Relaxed structures from a DFT study of SiMe3(NHSiMe3) adsorbed on bare Rh(111)

They can include metastable forms and reference structures, such as a clean host or a free molecule. Learned potentials proposed many of the starting structures, and made any amorphous part.

A slab (C6H19NRh64Si2), relaxed in r2SCAN+rVV10 with the first 32 atoms held:
92
Lattice="10.7142 0 0 -5.3571 9.2788 0 0 0 30" pbc="T T F"
Rh 0 1.546 5
Rh 2.679 1.546 5
Rh 5.357 1.546 5
Rh 8.036 1.546 5
Rh -1.339 3.866 5
Rh 1.339 3.866 5
Rh 4.018 3.866 5
Rh 6.696 3.866 5
Rh -2.679 6.186 5
Rh 0 6.186 5
Rh 2.679 6.186 5
Rh 5.357 6.186 5
Rh -4.018 8.506 5
Rh -1.339 8.506 5
Rh 1.339 8.506 5
Rh 4.018 8.506 5
Rh 1.339 0.773 7.187
Rh 4.018 0.773 7.187
Rh 6.696 0.773 7.187
Rh 9.375 0.773 7.187
Rh 0 3.093 7.187
Rh 2.679 3.093 7.187
Rh 5.357 3.093 7.187
Rh 8.036 3.093 7.187
Rh -1.339 5.413 7.187
Rh 1.339 5.413 7.187
Rh 4.018 5.413 7.187
Rh 6.696 5.413 7.187
Rh -2.679 7.732 7.187
Rh 0 7.732 7.187
Rh 2.679 7.732 7.187
Rh 5.357 7.732 7.187
Rh 2.674 0.001 9.333
Rh 5.352 0.001 9.333
Rh 8.031 0.005 9.337
Rh 10.71 0.001 9.332
Rh 1.335 2.323 9.334
Rh 4.014 2.323 9.336
Rh 6.692 2.324 9.339
Rh 9.369 2.324 9.333
Rh -2.684 4.647 9.35
Rh -0.007 4.643 9.334
Rh 2.674 4.642 9.333
Rh 5.355 4.642 9.337
Rh -1.35 6.958 9.349
Rh 1.333 6.962 9.333
Rh 4.015 6.961 9.332
Rh 6.693 6.96 9.346
Rh -0.003 1.55 11.486
Rh 5.345 1.55 11.498
Rh 8.032 1.548 11.5
Rh 2.666 1.552 11.489
Rh -1.335 3.86 11.481
Rh 1.334 3.87 11.491
Rh 4.003 3.873 11.49
Rh 6.68 3.866 11.496
Rh 0.01 6.191 11.487
Rh 2.67 6.19 11.489
Rh 5.327 6.19 11.488
Rh -4.035 8.53 11.485
Rh -1.344 8.518 11.482
Rh 1.333 8.505 11.486
Rh 4.009 8.51 11.489
Rh -2.676 6.191 11.551
H -3.334 6.491 13.343
H 5.049 1.398 13.729
H 8.232 1.871 13.75
H -2.004 5.366 13.976
H 5.468 3.964 14.17
C -2.71 6.163 14.225
H 4.776 6.665 14.245
H -2.165 7.045 14.568
C 5.217 1.213 14.806
H 5.496 0.16 14.902
C 8.216 1.832 14.855
N 6.125 3.961 14.949
H 8.477 0.811 15.146
H 9.015 2.499 15.193
C 5.223 6.73 15.247
H 4.25 1.365 15.295
Si 6.653 5.544 15.396
H 5.542 7.767 15.386
Si 6.532 2.355 15.478
H 4.434 6.51 15.971
C 7.383 5.538 17.113
H -2.441 4.908 17.176
C 6.536 2.223 17.344
H -3.029 6.554 17.378
H 6.624 1.171 17.627
H 5.606 2.606 17.773
H 7.367 2.755 17.808
H 6.668 5.191 17.861

A slab (C6H19NRh64Si2), relaxed in r2SCAN+rVV10 with the first 32 atoms held:
92
Lattice="10.7142 0 0 -5.3571 9.2788 0 0 0 30" pbc="T T F"
Rh 0 1.546 5
Rh 2.679 1.546 5
Rh 5.357 1.546 5
Rh 8.036 1.546 5
Rh -1.339 3.866 5
Rh 1.339 3.866 5
Rh 4.018 3.866 5
Rh 6.696 3.866 5
Rh -2.679 6.186 5
Rh 0 6.186 5
Rh 2.679 6.186 5
Rh 5.357 6.186 5
Rh -4.018 8.506 5
Rh -1.339 8.506 5
Rh 1.339 8.506 5
Rh 4.018 8.506 5
Rh 1.339 0.773 7.187
Rh 4.018 0.773 7.187
Rh 6.696 0.773 7.187
Rh 9.375 0.773 7.187
Rh 0 3.093 7.187
Rh 2.679 3.093 7.187
Rh 5.357 3.093 7.187
Rh 8.036 3.093 7.187
Rh -1.339 5.413 7.187
Rh 1.339 5.413 7.187
Rh 4.018 5.413 7.187
Rh 6.696 5.413 7.187
Rh -2.679 7.732 7.187
Rh 0 7.732 7.187
Rh 2.679 7.732 7.187
Rh 5.357 7.732 7.187
Rh 8.027 0.001 9.329
Rh 10.709 0.003 9.324
Rh -1.344 2.33 9.334
Rh 1.333 2.327 9.334
Rh 4.012 2.321 9.329
Rh 6.692 2.323 9.329
Rh -2.679 4.649 9.344
Rh 2.67 4.647 9.334
Rh 5.353 4.642 9.325
Rh -4.019 6.963 9.331
Rh 4.011 6.963 9.323
Rh -2.679 9.277 9.327
Rh -0.006 9.277 9.326
Rh -0.005 4.656 9.371
Rh -1.338 6.953 9.379
Rh 1.322 6.956 9.365
Rh -0.014 1.546 11.483
Rh 2.675 1.545 11.482
Rh 8.025 1.548 11.495
Rh 5.35 1.553 11.489
Rh -1.353 3.848 11.486
Rh 6.676 3.849 11.479
Rh 1.34 3.852 11.498
Rh 4.021 3.861 11.479
Rh -2.709 6.194 11.523
Rh 2.681 6.188 11.487
Rh 5.333 6.187 11.46
Rh -4.039 8.534 11.473
Rh -1.338 8.535 11.482
Rh 1.328 8.526 11.482
Rh 4.01 8.524 11.474
Rh 0.008 6.178 11.685
H -3.097 5.595 13.331
H 3.497 6.576 13.501
H -2.795 7.417 13.598
H 1.125 3.546 13.732
H 0.185 7.327 14.016
C -2.905 6.428 14.067
H 2.839 3.689 14.16
N 0.093 6.317 14.157
H -1.404 3.585 14.46
C 1.824 3.891 14.515
C 3.04 6.778 14.487
H 2.792 7.843 14.51
H 6.887 6.459 14.653
Si 1.59 5.697 14.928
Si -1.406 5.972 15.062
H 3.836 6.6 15.218
H 1.641 3.248 15.382
C -1.471 4.142 15.402
H 8.277 3.897 15.852
H -0.69 3.774 16.067
H -1.418 8.092 16.324
C -1.539 7.039 16.596
C 1.53 5.804 16.805
H -2.547 6.932 17.008
H 2.483 5.398 17.161
H 1.46 6.832 17.165
H 0.738 5.218 17.271
H -0.828 6.811 17.386

A slab (C6H19NRh64Si2), relaxed in r2SCAN+rVV10 with the first 32 atoms held:
92
Lattice="10.7142 0 0 -5.3571 9.2788 0 0 0 30" pbc="T T F"
Rh 0 1.546 5
Rh 2.679 1.546 5
Rh 5.357 1.546 5
Rh 8.036 1.546 5
Rh -1.339 3.866 5
Rh 1.339 3.866 5
Rh 4.018 3.866 5
Rh 6.696 3.866 5
Rh -2.679 6.186 5
Rh 0 6.186 5
Rh 2.679 6.186 5
Rh 5.357 6.186 5
Rh -4.018 8.506 5
Rh -1.339 8.506 5
Rh 1.339 8.506 5
Rh 4.018 8.506 5
Rh 1.339 0.773 7.187
Rh 4.018 0.773 7.187
Rh 6.696 0.773 7.187
Rh 9.375 0.773 7.187
Rh 0 3.093 7.187
Rh 2.679 3.093 7.187
Rh 5.357 3.093 7.187
Rh 8.036 3.093 7.187
Rh -1.339 5.413 7.187
Rh 1.339 5.413 7.187
Rh 4.018 5.413 7.187
Rh 6.696 5.413 7.187
Rh -2.679 7.732 7.187
Rh 0 7.732 7.187
Rh 2.679 7.732 7.187
Rh 5.357 7.732 7.187
Rh 2.674 0.003 9.334
Rh 5.351 0.002 9.339
Rh 8.031 0.004 9.334
Rh 10.708 0.005 9.331
Rh -1.344 2.327 9.343
Rh 1.333 2.324 9.332
Rh 4.013 2.322 9.333
Rh 6.693 2.324 9.332
Rh -0.007 4.641 9.348
Rh 2.671 4.643 9.331
Rh 5.354 4.643 9.333
Rh -1.341 6.959 9.338
Rh 1.332 6.964 9.345
Rh 4.013 6.963 9.333
Rh 6.693 6.96 9.334
Rh -2.677 4.639 9.35
Rh 0.002 1.534 11.482
Rh 8.022 1.548 11.478
Rh 2.671 1.552 11.49
Rh 5.344 1.562 11.484
Rh -1.356 3.87 11.548
Rh 1.352 3.87 11.486
Rh 4.008 3.872 11.489
Rh 6.669 3.87 11.486
Rh -2.699 6.205 11.486
Rh -0.005 6.198 11.5
Rh 2.679 6.186 11.489
Rh 5.345 6.192 11.491
Rh -4.029 8.512 11.488
Rh -1.357 8.512 11.494
Rh 1.336 8.512 11.507
Rh 4.016 8.508 11.486
H -0.779 3.47 13.351
H 0.987 8.985 13.574
H -2.014 4.718 13.946
H -1.734 8.053 13.987
H 1.263 6.034 14.135
H 1.874 3.308 14.181
C -1.36 3.886 14.224
H 8.749 3.059 14.602
H 2.384 8.46 14.558
C 1.354 8.822 14.61
N 0.585 6.039 14.895
H 6.713 0.535 15.071
C -1.57 8.086 15.075
C 1.437 3.251 15.187
H 1.097 2.221 15.327
Si 0.035 4.468 15.358
H -1.825 9.094 15.415
H -2.286 7.391 15.524
Si 0.199 7.634 15.474
H 2.238 3.452 15.902
C -0.648 4.502 17.095
H -1.488 5.195 17.193
C 0.468 7.785 17.32
H -1.014 3.506 17.357
H 1.48 7.478 17.596
H 0.34 8.827 17.623
H 0.113 4.785 17.824
H -0.235 7.186 17.9

A slab (C6H19NRh64Si2), relaxed in r2SCAN+rVV10 with the first 32 atoms held:
92
Lattice="10.7142 0 0 -5.3571 9.2788 0 0 0 30" pbc="T T F"
Rh 0 1.546 5
Rh 2.679 1.546 5
Rh 5.357 1.546 5
Rh 8.036 1.546 5
Rh -1.339 3.866 5
Rh 1.339 3.866 5
Rh 4.018 3.866 5
Rh 6.696 3.866 5
Rh -2.679 6.186 5
Rh 0 6.186 5
Rh 2.679 6.186 5
Rh 5.357 6.186 5
Rh -4.018 8.506 5
Rh -1.339 8.506 5
Rh 1.339 8.506 5
Rh 4.018 8.506 5
Rh 1.339 0.773 7.187
Rh 4.018 0.773 7.187
Rh 6.696 0.773 7.187
Rh 9.375 0.773 7.187
Rh 0 3.093 7.187
Rh 2.679 3.093 7.187
Rh 5.357 3.093 7.187
Rh 8.036 3.093 7.187
Rh -1.339 5.413 7.187
Rh 1.339 5.413 7.187
Rh 4.018 5.413 7.187
Rh 6.696 5.413 7.187
Rh -2.679 7.732 7.187
Rh 0 7.732 7.187
Rh 2.679 7.732 7.187
Rh 5.357 7.732 7.187
Rh 2.674 0.001 9.332
Rh 5.351 0.001 9.332
Rh 8.031 0.003 9.332
Rh 10.711 0.001 9.331
Rh 1.335 2.323 9.335
Rh 4.012 2.323 9.335
Rh 6.692 2.324 9.333
Rh 9.369 2.325 9.334
Rh -0.007 4.645 9.338
Rh 2.672 4.641 9.339
Rh 5.353 4.643 9.334
Rh -4.019 6.96 9.346
Rh -1.346 6.961 9.347
Rh 1.333 6.96 9.341
Rh 4.015 6.962 9.332
Rh -2.683 4.651 9.351
Rh -0.01 1.547 11.487
Rh 8.026 1.549 11.492
Rh 2.672 1.552 11.49
Rh 5.349 1.551 11.492
Rh -1.344 3.853 11.482
Rh 1.331 3.866 11.5
Rh 4.014 3.866 11.488
Rh 6.68 3.858 11.485
Rh -2.692 6.183 11.55
Rh 0.003 6.193 11.499
Rh 2.672 6.194 11.497
Rh 5.337 6.188 11.483
Rh -4.036 8.528 11.484
Rh -1.34 8.527 11.484
Rh 1.332 8.518 11.489
Rh 4.008 8.515 11.486
H -2.655 6.898 13.35
H 2.963 6.389 13.729
H 0.992 3.856 13.76
H -2.314 5.186 13.972
C -2.658 6.191 14.23
H 0.516 7.3 14.161
H -1.48 9.242 14.235
H 7.024 6.146 14.585
C 3.034 6.168 14.81
C 1.02 3.86 14.865
H 3.815 5.412 14.924
N 0.192 6.728 14.94
H 1.777 3.131 15.171
H 0.042 3.498 15.196
C -1.758 8.89 15.238
H 3.369 7.093 15.289
Si -1.443 7.059 15.392
H -2.816 9.131 15.377
Si 1.39 5.587 15.479
H 4.184 0.187 15.959
C -1.795 6.43 17.113
H -1.692 5.345 17.18
C 1.498 5.53 17.346
H -2.827 6.675 17.379
H 2.372 4.938 17.633
H 0.627 5.068 17.811
H 1.619 6.529 17.769
H -1.138 6.881 17.857

A slab (C6H19NRh64Si2), relaxed in r2SCAN+rVV10 with the first 32 atoms held:
92
Lattice="10.7142 0 0 -5.3571 9.2788 0 0 0 30" pbc="T T F"
Rh 0 1.546 5
Rh 2.679 1.546 5
Rh 5.357 1.546 5
Rh 8.036 1.546 5
Rh -1.339 3.866 5
Rh 1.339 3.866 5
Rh 4.018 3.866 5
Rh 6.696 3.866 5
Rh -2.679 6.186 5
Rh 0 6.186 5
Rh 2.679 6.186 5
Rh 5.357 6.186 5
Rh -4.018 8.506 5
Rh -1.339 8.506 5
Rh 1.339 8.506 5
Rh 4.018 8.506 5
Rh 1.339 0.773 7.187
Rh 4.018 0.773 7.187
Rh 6.696 0.773 7.187
Rh 9.375 0.773 7.187
Rh 0 3.093 7.187
Rh 2.679 3.093 7.187
Rh 5.357 3.093 7.187
Rh 8.036 3.093 7.187
Rh -1.339 5.413 7.187
Rh 1.339 5.413 7.187
Rh 4.018 5.413 7.187
Rh 6.696 5.413 7.187
Rh -2.679 7.732 7.187
Rh 0 7.732 7.187
Rh 2.679 7.732 7.187
Rh 5.357 7.732 7.187
Rh 2.674 0.001 9.326
Rh 8.027 0.01 9.322
Rh 1.328 2.324 9.317
Rh 4.015 2.321 9.328
Rh 6.696 2.33 9.338
Rh 9.357 2.345 9.343
Rh 2.68 4.638 9.324
Rh 5.375 4.64 9.348
Rh -4.009 6.943 9.349
Rh -1.349 6.956 9.341
Rh 1.322 6.959 9.326
Rh 4.025 6.954 9.332
Rh -5.353 9.275 9.328
Rh 5.34 0.009 9.382
Rh -0.034 4.641 9.35
Rh 8.019 4.649 9.41
Rh -0.014 1.542 11.47
Rh 5.346 1.521 11.524
Rh 8.053 1.509 11.464
Rh 2.636 1.573 11.466
Rh 1.337 3.878 11.47
Rh 3.953 3.903 11.469
Rh 0.04 6.189 11.475
Rh 2.675 6.196 11.481
Rh 5.323 6.201 11.5
Rh -4.086 8.54 11.472
Rh -1.326 8.532 11.521
Rh 1.364 8.492 11.482
Rh 4.005 8.504 11.484
Rh -1.297 3.851 11.615
Rh 6.61 3.804 11.713
Rh -2.664 6.277 11.723
H 5.243 1.733 13.33
H -1.613 8.58 13.31
C 5.843 2.729 13.402
Si 7.747 4.787 13.414
C -2.222 7.584 13.364
N -1.543 3.755 13.815
H -3.153 7.922 13.835
H 8.873 2.776 13.852
H 1.763 3.036 13.911
H 5.129 3.362 13.938
H 6.636 2.417 14.093
H 0.604 6.071 14.053
H -1.621 7.051 14.101
H 0.715 1.734 14.467
C 1.103 2.724 14.731
H 6.053 5.891 14.822
Si -0.261 3.951 15.042
C 6.957 5.315 15.031
C 0.397 5.692 15.063
H 1.717 2.619 15.632
H 6.691 4.444 15.635
H 1.351 5.698 15.6
H -3.079 5.937 15.62
H -0.267 6.394 15.572
H 9.255 2.525 16.688
C -1.046 3.537 16.691
H -1.848 4.227 16.954
H -0.295 3.579 17.485

A slab (C6H19NRh64Si2), relaxed in rev-vdW-DF2 with the first 32 atoms held:
92
Lattice="10.7806 0 0 -5.3903 9.3363 0 0 0 30.186" pbc="T T F"
Rh 0 1.556 5.031
Rh 2.696 1.556 5.031
Rh 5.39 1.556 5.031
Rh 8.086 1.556 5.031
Rh -1.347 3.89 5.031
Rh 1.347 3.89 5.031
Rh 4.043 3.89 5.031
Rh 6.737 3.89 5.031
Rh -2.696 6.224 5.031
Rh 0 6.224 5.031
Rh 2.696 6.224 5.031
Rh 5.39 6.224 5.031
Rh -4.043 8.559 5.031
Rh -1.347 8.559 5.031
Rh 1.347 8.559 5.031
Rh 4.043 8.559 5.031
Rh 1.347 0.778 7.232
Rh 4.043 0.778 7.232
Rh 6.737 0.778 7.232
Rh 9.433 0.778 7.232
Rh 0 3.112 7.232
Rh 2.696 3.112 7.232
Rh 5.39 3.112 7.232
Rh 8.086 3.112 7.232
Rh -1.347 5.447 7.232
Rh 1.347 5.447 7.232
Rh 4.043 5.447 7.232
Rh 6.738 5.447 7.232
Rh -2.696 7.78 7.232
Rh 0 7.78 7.232
Rh 2.696 7.78 7.232
Rh 5.39 7.78 7.232
Rh 2.69 0.003 9.395
Rh 5.385 0.003 9.394
Rh 8.08 0.005 9.397
Rh 10.775 0.003 9.394
Rh 1.342 2.338 9.395
Rh 4.038 2.337 9.397
Rh 6.732 2.337 9.4
Rh 9.427 2.338 9.395
Rh -0.007 4.671 9.396
Rh 2.69 4.671 9.395
Rh 5.386 4.671 9.4
Rh 8.079 4.672 9.401
Rh -1.355 7.004 9.399
Rh 1.342 7.006 9.394
Rh 4.037 7.005 9.395
Rh 6.734 7.003 9.402
Rh -0.004 1.56 11.56
Rh 2.683 1.561 11.562
Rh 5.378 1.559 11.569
Rh 8.082 1.559 11.573
Rh -1.349 3.892 11.557
Rh 1.341 3.894 11.564
Rh 4.03 3.896 11.564
Rh 6.725 3.893 11.57
Rh -2.698 6.23 11.585
Rh 0 6.228 11.56
Rh 2.685 6.228 11.562
Rh 5.372 6.229 11.565
Rh -4.054 8.572 11.56
Rh -1.356 8.565 11.557
Rh 1.341 8.557 11.558
Rh 4.036 8.562 11.561
H -3.025 6.296 13.644
H 5.212 1.208 13.875
H 8.289 1.792 13.867
H 4.878 6.527 14.156
H 5.549 3.858 14.312
H -1.849 5.394 14.667
C -2.676 6.118 14.697
C 5.319 1.082 14.976
C 8.308 1.77 14.981
H 5.59 0.028 15.146
N 6.159 3.867 15.138
H -2.298 7.085 15.067
C 5.147 6.611 15.228
H 8.606 0.753 15.282
H 9.101 2.471 15.291
H 4.326 1.267 15.415
H 5.391 7.668 15.415
Si 6.618 2.259 15.647
Si 6.591 5.482 15.632
H 4.25 6.35 15.811
C 6.667 2.111 17.52
C 7 5.543 17.463
H -2.87 4.976 17.704
H 6.82 1.054 17.788
H -3.6 6.59 17.755
H 5.723 2.443 17.977
H 7.487 2.687 17.971
H 6.179 5.153 18.082

A slab (C6H19NRh64Si2), relaxed in vdW-DF2 with the first 32 atoms held:
92
Lattice="11.1738 0 0 -5.5869 9.6768 0 0 0 31.287" pbc="T T F"
Rh 0 1.612 5.214
Rh 2.794 1.612 5.214
Rh 5.587 1.612 5.214
Rh 8.381 1.612 5.214
Rh -1.396 4.032 5.214
Rh 1.396 4.032 5.214
Rh 4.19 4.032 5.214
Rh 6.983 4.032 5.214
Rh -2.794 6.451 5.214
Rh 0 6.451 5.214
Rh 2.794 6.451 5.214
Rh 5.587 6.451 5.214
Rh -4.19 8.871 5.214
Rh -1.396 8.871 5.214
Rh 1.396 8.871 5.214
Rh 4.19 8.871 5.214
Rh 1.396 0.806 7.495
Rh 4.19 0.806 7.495
Rh 6.983 0.806 7.495
Rh 9.777 0.806 7.495
Rh 0 3.226 7.495
Rh 2.794 3.226 7.495
Rh 5.587 3.226 7.495
Rh 8.381 3.226 7.495
Rh -1.396 5.645 7.495
Rh 1.396 5.645 7.495
Rh 4.19 5.645 7.495
Rh 6.983 5.645 7.495
Rh -2.794 8.064 7.495
Rh 0 8.064 7.495
Rh 2.794 8.064 7.495
Rh 5.587 8.064 7.495
Rh 2.788 0.003 9.735
Rh 5.581 0.003 9.735
Rh 8.375 0.004 9.736
Rh 11.168 0.003 9.735
Rh 1.391 2.423 9.735
Rh 4.185 2.422 9.735
Rh 6.978 2.422 9.739
Rh 9.771 2.422 9.735
Rh -0.006 4.841 9.735
Rh 2.788 4.842 9.734
Rh 5.582 4.841 9.739
Rh 8.374 4.841 9.736
Rh -1.403 7.26 9.736
Rh 1.391 7.261 9.734
Rh 4.184 7.261 9.735
Rh 6.979 7.259 9.739
Rh -0.004 1.617 11.982
Rh 2.783 1.617 11.984
Rh 5.573 1.615 11.985
Rh 8.375 1.617 11.991
Rh -1.401 4.037 11.979
Rh 1.389 4.036 11.986
Rh 4.178 4.035 11.985
Rh 6.972 4.036 11.988
Rh -2.799 6.455 11.989
Rh -0.005 6.455 11.984
Rh 2.782 6.454 11.983
Rh 5.574 6.457 11.988
Rh -4.198 8.879 11.983
Rh -1.407 8.873 11.982
Rh 1.388 8.87 11.981
Rh 4.183 8.876 11.981
H 8.437 1.801 14.488
H -2.678 6.078 14.59
H 5.407 6.628 14.555
H 5.349 1.215 14.651
H 5.766 3.925 15.018
C 8.506 1.809 15.586
C 5.479 6.731 15.648
C 5.5 1.118 15.735
C -2.677 6.073 15.689
N 6.357 3.932 15.848
H 5.775 0.076 15.928
H 8.815 0.807 15.903
H 9.304 2.511 15.852
H 5.722 7.779 15.854
H -1.893 5.378 16.007
H -2.394 7.077 16.023
H 4.487 6.523 16.06
H 4.538 1.312 16.217
Si 6.837 2.312 16.34
Si 6.792 5.562 16.348
C 7.001 2.2 18.222
C 6.828 5.709 18.235
H 7.187 1.16 18.509
H 6.972 6.757 18.516
H 7.836 2.794 18.602
H 6.093 2.532 18.73
H 7.646 5.138 18.681
H 5.893 5.366 18.685

A slab (C6H19NRh64Si2), relaxed in rev-vdW-DF2 with the first 32 atoms held:
92
Lattice="10.7806 0 0 -5.3903 9.3363 0 0 0 30.186" pbc="T T F"
Rh 0 1.556 5.031
Rh 2.696 1.556 5.031
Rh 5.39 1.556 5.031
Rh 8.086 1.556 5.031
Rh -1.347 3.89 5.031
Rh 1.347 3.89 5.031
Rh 4.043 3.89 5.031
Rh 6.737 3.89 5.031
Rh -2.696 6.224 5.031
Rh 0 6.224 5.031
Rh 2.696 6.224 5.031
Rh 5.39 6.224 5.031
Rh -4.043 8.559 5.031
Rh -1.347 8.559 5.031
Rh 1.347 8.559 5.031
Rh 4.043 8.559 5.031
Rh 1.347 0.778 7.232
Rh 4.043 0.778 7.232
Rh 6.737 0.778 7.232
Rh 9.433 0.778 7.232
Rh 0 3.112 7.232
Rh 2.696 3.112 7.232
Rh 5.39 3.112 7.232
Rh 8.086 3.112 7.232
Rh -1.347 5.447 7.232
Rh 1.347 5.447 7.232
Rh 4.043 5.447 7.232
Rh 6.738 5.447 7.232
Rh -2.696 7.78 7.232
Rh 0 7.78 7.232
Rh 2.696 7.78 7.232
Rh 5.39 7.78 7.232
Rh 2.69 0.001 9.388
Rh 5.373 0.009 9.437
Rh 8.077 0.009 9.382
Rh 1.336 2.339 9.377
Rh 4.039 2.336 9.389
Rh 6.737 2.344 9.399
Rh 9.415 2.359 9.403
Rh -0.034 4.669 9.409
Rh 2.695 4.668 9.382
Rh 5.407 4.669 9.411
Rh -4.034 6.987 9.412
Rh -1.358 6.999 9.401
Rh 1.332 7.003 9.385
Rh 4.049 6.998 9.393
Rh -5.389 9.334 9.386
Rh 8.069 4.678 9.47
Rh 8.102 1.52 11.536
Rh -0.013 1.551 11.542
Rh 2.653 1.581 11.539
Rh 1.347 3.901 11.54
Rh 3.977 3.926 11.54
Rh 0.04 6.226 11.544
Rh -4.108 8.593 11.541
Rh 5.378 1.531 11.59
Rh 2.691 6.234 11.553
Rh 5.359 6.239 11.574
Rh 1.372 8.545 11.553
Rh -1.337 8.582 11.589
Rh 4.031 8.557 11.556
Rh -1.303 3.875 11.686
Rh 6.648 3.826 11.782
Rh -2.679 6.318 11.794
H 5.281 1.733 13.418
H -1.589 8.616 13.405
C 5.885 2.733 13.483
Si 7.775 4.827 13.502
C -2.185 7.607 13.456
H 8.889 2.791 13.911
N -1.577 3.776 13.897
H 1.663 2.864 14.036
H 5.171 3.375 14.024
H -3.117 7.927 13.952
H 6.694 2.423 14.167
H 0.71 5.981 14.159
H -1.556 7.055 14.167
H 0.557 1.63 14.675
C 1.002 2.617 14.886
H 6.061 5.94 14.894
C 6.97 5.364 15.121
Si -0.305 3.926 15.162
C 0.443 5.639 15.176
H -0.211 6.391 15.642
H 6.698 4.489 15.73
H -3.134 5.997 15.715
H 1.628 2.525 15.79
H 1.378 5.61 15.759
H 9.146 2.576 16.795
C -1.146 3.564 16.807
H -1.907 4.314 17.067
H -0.397 3.551 17.614

A slab (C6H19NRh64Si2), relaxed in vdW-DF2 with the first 32 atoms held:
92
Lattice="11.1738 0 0 -5.5869 9.6768 0 0 0 31.287" pbc="T T F"
Rh 0 1.612 5.214
Rh 2.794 1.612 5.214
Rh 5.587 1.612 5.214
Rh 8.381 1.612 5.214
Rh -1.396 4.032 5.214
Rh 1.396 4.032 5.214
Rh 4.19 4.032 5.214
Rh 6.983 4.032 5.214
Rh -2.794 6.451 5.214
Rh 0 6.451 5.214
Rh 2.794 6.451 5.214
Rh 5.587 6.451 5.214
Rh -4.19 8.871 5.214
Rh -1.396 8.871 5.214
Rh 1.396 8.871 5.214
Rh 4.19 8.871 5.214
Rh 1.396 0.806 7.495
Rh 4.19 0.806 7.495
Rh 6.983 0.806 7.495
Rh 9.777 0.806 7.495
Rh 0 3.226 7.495
Rh 2.794 3.226 7.495
Rh 5.587 3.226 7.495
Rh 8.381 3.226 7.495
Rh -1.396 5.645 7.495
Rh 1.396 5.645 7.495
Rh 4.19 5.645 7.495
Rh 6.983 5.645 7.495
Rh -2.794 8.064 7.495
Rh 0 8.064 7.495
Rh 2.794 8.064 7.495
Rh 5.587 8.064 7.495
Rh 8.374 0.011 9.717
Rh 1.383 2.425 9.71
Rh 4.189 2.425 9.721
Rh 6.985 2.44 9.743
Rh 9.755 2.451 9.744
Rh 2.796 4.841 9.716
Rh -1.414 7.246 9.744
Rh 4.203 7.25 9.73
Rh 1.382 7.255 9.72
Rh -2.801 9.673 9.721
Rh 5.587 9.672 9.719
Rh 5.566 0.009 9.772
Rh -0.043 4.837 9.752
Rh 5.615 4.837 9.76
Rh 8.359 4.851 9.838
Rh -4.174 7.233 9.757
Rh 2.755 1.635 11.948
Rh 8.399 1.575 11.949
Rh -0.01 1.603 11.955
Rh 5.576 1.574 11.971
Rh 1.403 4.041 11.953
Rh 4.123 4.071 11.954
Rh 0.047 6.451 11.956
Rh 2.795 6.462 11.972
Rh 5.569 6.46 11.997
Rh -4.26 8.903 11.95
Rh -1.373 8.895 11.979
Rh 1.426 8.855 11.966
Rh 4.181 8.867 11.975
Rh -1.347 4.02 12.129
Rh 6.867 3.938 12.354
Rh -2.753 6.574 12.361
H 5.537 1.936 13.999
H -1.714 8.832 13.964
Si 8.068 5.001 14.052
C -2.261 7.863 14.103
C 6.11 2.88 14.157
H 9.19 2.966 14.451
N -1.668 3.942 14.46
H 1.525 2.896 14.648
H -3.203 8.135 14.58
H 5.423 3.551 14.672
H 6.928 2.588 14.819
H 0.738 6.06 14.764
H -1.628 7.304 14.787
H 0.389 1.718 15.308
C 0.864 2.687 15.495
H 6.366 6.13 15.483
C 7.268 5.55 15.694
Si -0.405 4.056 15.757
C 0.42 5.749 15.764
H -0.221 6.53 16.18
H 6.997 4.684 16.302
H -3.225 6.174 16.279
H 1.486 2.588 16.391
H 1.318 5.698 16.389
H 9.367 2.796 17.415
C -1.264 3.746 17.419
H -1.972 4.536 17.678
H -0.517 3.693 18.218
